Relaxed surfaces of Ca2Hf7O16 (R-3)

Miller indices refer to the conventional cell with roughly a = 6.3 Å, c = 26.3 Å. A slab's termination, or an adsorbate's site, needn't be the most stable one. Unless it was free, the lattice is the bulk crystal's, which may come from another functional.

A (11-23) slab (8 Ca, 28 Hf and 64 O atoms), relaxed in r2SCAN with the first 46 atoms held:
100
Lattice="9.5144 0 0 2.1039 10.7553 0 0 0 25.9204" pbc="T T F"
O 2.707 3.523 10.607
O 5.793 4.45 10.621
O 6.55 8.024 10.641
O 9.001 1.667 10.953
O 10.483 9.368 11.021
O 3.889 10.331 11.015
Hf 5.414 6.377 11.217
Hf 1.457 1.786 11.377
Hf 2.774 8.544 11.392
Hf 7.411 0.412 11.472
Ca 8.112 3.997 11.472
Ca 8.813 7.582 11.472
Hf 4.637 3.034 11.552
Hf 5.953 9.792 11.567
Hf 1.997 5.202 11.727
O 3.522 1.248 11.929
O 6.442 2.21 11.923
O 7.924 9.911 11.991
O 0.861 3.554 12.302
O 1.618 7.128 12.323
O 4.703 8.055 12.337
O 7.016 6.029 12.394
O 4.07 5.043 12.457
O 7.805 0.377 13.526
O 1.237 1.364 13.463
O 4.446 2.853 13.618
O 2.707 9.107 13.584
O 5.793 10.034 13.598
O 9.001 7.25 13.929
O 8.379 4.196 13.997
O 1.785 5.159 13.992
Hf 3.31 1.205 14.193
Ca 6.709 2.41 14.448
Hf 0.67 3.372 14.368
Hf 7.411 5.995 14.448
Hf 1.457 7.369 14.354
Ca 8.112 9.58 14.448
Hf 3.85 4.621 14.543
Hf 4.637 8.617 14.529
Hf 9.407 0.03 14.704
O 3.522 6.831 14.905
O 6.442 7.794 14.9
O 5.82 4.739 14.968
O 9.028 1.956 15.299
O 2.6 2.883 15.313
O 10.375 9.137 15.279
O 3.355 1.278 7.53
O 6.352 2.445 7.511
O 7.801 9.702 7.525
O 4.822 8.518 7.719
O 2.241 10.734 7.803
O 1.685 6.658 7.944
O 1.01 3.827 8.043
O 3.944 4.682 7.998
Hf 5.318 0.823 8.217
Hf 3.609 6.876 8.44
Ca 8.768 1.996 8.492
Hf 2.779 2.978 8.482
Ca 10.146 9.238 8.495
Hf 5.867 4.099 8.615
Hf 9.59 5.57 8.62
Hf 6.706 8.363 8.591
Hf 3.942 10.37 8.648
O 7.908 4.355 8.845
O 8.53 7.35 8.787
O 5.668 6.372 8.943
O 2.938 8.66 9.336
O 1.607 1.541 9.375
O 6.943 0.482 9.456
O 4.73 2.473 9.485
O 6.136 10.234 9.481
O 3.346 6.495 10.462
O 9.859 5.557 10.568
O 4.962 0.849 15.353
O 4.064 10.666 15.458
O 10.091 3.933 16.435
O 10.789 6.928 16.439
O 3.7 4.865 16.545
O 7.878 5.925 16.465
O 4.473 8.501 16.584
O 9.153 0.034 16.977
O 6.913 2.052 17.076
O 8.394 9.812 17.134
Hf 5.231 0.836 17.301
Hf 8.954 2.307 17.306
Hf 3.469 6.792 17.272
Hf 10.219 8.799 17.33
Hf 2.527 3.429 17.439
Ca 6.053 4.411 17.429
Ca 6.779 7.924 17.425
Hf 3.801 10.285 17.48
Hf 9.503 5.583 17.703
O 1.362 1.725 17.922
O 4.297 2.58 17.877
O 5.725 10.504 17.977
O 5.169 6.428 18.117
O 2.589 8.643 18.201
O 8.469 3.961 18.409
O 1.952 5.129 18.39
O 9.124 7.46 18.396

A (0001) slab (4 Ca, 14 Hf and 32 O atoms), relaxed in r2SCAN:
50
Lattice="6.3272 0 0 -3.1636 5.4796 0 0 0 30.9793" pbc="T T F"
O -0.907 1.577 7.509
O 2.252 3.905 7.509
O -1.344 5.477 7.509
Hf 4.036 0 8.124
Hf 1.145 1.984 8.124
Hf -2.018 3.496 8.124
O 3.164 1.827 8.656
O 0 3.653 8.671
O 4.521 0.01 10.045
O 0.912 1.559 10.045
O 4.058 3.91 10.045
Hf 0 0 11.124
Ca 3.164 1.827 11.066
Ca 0 3.653 11.067
O -0.87 1.569 12.165
O 2.24 3.942 12.165
O -1.37 5.449 12.165
O 3.164 1.827 13.554
O 0 3.653 13.602
Hf -1.17 2.044 14.106
Hf 1.978 3.444 14.106
Hf -0.808 5.471 14.106
O 4.55 0.073 14.685
O 0.952 1.502 14.685
O 3.988 3.904 14.685
O -0.952 2.151 16.294
O 1.777 3.58 16.294
O -0.825 5.229 16.294
Hf 4.349 0.209 16.873
Hf 1.17 1.609 16.873
Hf 3.972 3.662 16.873
O 0 0 17.377
O 3.164 1.827 17.425
O 0.87 2.084 18.814
O -1.794 3.684 18.814
O 0.924 5.191 18.814
Ca 0 0 19.913
Ca 3.164 1.827 19.914
Hf 0 3.653 19.856
O -0.912 2.094 20.934
O 1.807 3.643 20.934
O -0.894 5.223 20.934
O 0 0 22.309
O 3.164 1.827 22.323
Hf 2.018 0.157 22.855
Hf 5.182 1.669 22.855
Hf 2.291 3.653 22.855
O 0.907 2.076 23.47
O -1.819 3.656 23.47
O 0.912 5.227 23.47

A (11-26) slab (8 Ca, 28 Hf and 64 O atoms), relaxed in r2SCAN:
100
Lattice="10.9591 0 0 3.653 10.8265 0 0 0 25.657" pbc="T T F"
O 7.372 5.209 7.335
O 3.811 4.203 7.426
O 11.059 4.937 7.4
Hf 1.897 4.306 8.071
Hf 9.14 4.275 8.087
Hf 5.771 4.28 8.156
O 9.179 8.481 8.637
O 7.502 3.121 8.741
O 13.265 8.607 8.808
O 10.222 2.809 8.882
O 5.234 8.555 8.871
Ca 10.963 7.086 9.024
Ca 7.366 7.201 9.011
O 3.349 0.627 9.098
O 2.131 5.882 9.151
O 5.383 5.859 9.241
Hf 3.756 7.255 9.219
O 7.146 0.352 9.388
O 9.179 5.557 9.513
O 1.897 3.106 9.632
O 0.073 0.141 9.7
O 5.271 3.163 9.821
Hf 12.676 10.232 9.812
Hf 5.645 10.233 9.912
Hf 9.284 9.827 10.015
Hf 3.615 2.137 10.446
O 11.091 8.941 10.404
Hf 7.022 2.14 10.512
Hf 11.047 2.131 10.533
O 7.335 9.177 10.499
O 9.038 1.33 10.868
O 3.712 6.975 11.125
O 5.165 0.926 11.208
O 2.069 1.13 11.351
O 10.748 6.578 11.505
O 7.654 6.681 11.528
O 7.513 3.893 11.584
O 10.773 3.869 11.61
Hf 9.147 5.24 11.632
Ca 5.554 5.309 11.647
Ca 1.802 5.278 11.66
O 13.055 9.58 11.733
O 5.177 9.476 11.9
O 3.595 3.64 11.976
O 9.256 9.185 12.187
Hf 11.244 8.321 12.382
Hf 7.146 8.435 12.405
O 7.237 1.425 12.565
O 10.865 1.421 12.617
Hf 3.72 8.185 12.788
Hf 9.066 0.526 12.869
O 12.88 7.289 13.04
O 5.548 7.286 13.092
Hf 5.64 0.276 13.252
Hf 1.541 0.389 13.275
O 7.182 10.352 13.47
O 9.191 5.071 13.681
O 11.261 10.061 13.757
O 3.383 9.958 13.924
Ca 7.232 3.401 14.01
Ca 10.983 3.433 13.997
Hf 3.638 3.471 14.025
O 2.012 4.842 14.047
O 5.132 2.03 14.129
O 5.273 4.817 14.073
O 2.037 2.132 14.152
O 10.717 7.58 14.307
O 7.621 7.785 14.449
O 9.074 1.735 14.532
O 3.748 7.38 14.789
Hf 5.763 6.571 15.145
Hf 12.698 6.579 15.124
Hf 9.17 6.573 15.211
O 9.103 10.36 15.158
O 5.347 10.596 15.253
Hf 7.155 9.711 15.642
Hf 10.793 9.304 15.745
O 7.515 5.548 15.836
Hf 3.763 9.305 15.845
O 10.889 5.604 16.025
O 12.713 8.569 15.957
O 3.607 3.154 16.144
O 5.64 8.358 16.269
Hf 9.029 1.456 16.438
O 7.403 2.852 16.416
O 10.654 2.828 16.506
Ca 5.42 1.51 16.646
Ca 1.823 1.625 16.633
O 9.437 8.084 16.559
O 10.479 0.104 16.849
O 7.552 0.156 16.786
O 2.564 5.902 16.775
O 5.283 5.589 16.916
O 3.607 0.23 17.02
Hf 7.014 4.431 17.501
Hf 3.645 4.436 17.57
Hf 10.888 4.405 17.586
O 8.974 4.508 18.231
O 5.414 3.502 18.322
O 1.727 3.773 18.257
